Relaxed structures: Pt2Ga3 with Sn on 6 of 12 Ga sites

The cell and atoms relaxed within their starting symmetry. The learned potential PET-MAD chose the sites of any additives.

The crystal (Ga6Pt8Sn6), relaxed in r2SCAN:
20
Lattice="7.5767 -0.1784 0.2703 -1.6713 6.7587 -0.1512 -2.6026 -3.4018 7.6341" pbc="T T T"
Ga 3.68 3.546 0.085
Ga 5.151 6.275 0.145
Sn -0.945 3.866 1.135
Pt 0.467 1.575 1.179
Ga 2.99 1.031 1.308
Pt 2.925 5.664 1.306
Pt 1.762 -0.859 2.618
Pt 4.167 3.297 2.613
Ga 1.679 3.905 2.639
Sn 5.592 0.988 2.734
Ga -0.554 -1.398 3.755
Sn 0.958 1.33 3.854
Pt -1.372 0.623 5.03
Sn -2.926 2.856 4.969
Sn 2.266 -1.273 5.213
Pt 2.061 3.289 5.232
Pt -0.134 -1.688 6.457
Sn -0.343 2.736 6.467
Ga 4.899 -1.341 6.601
Pt 3.306 0.764 6.561
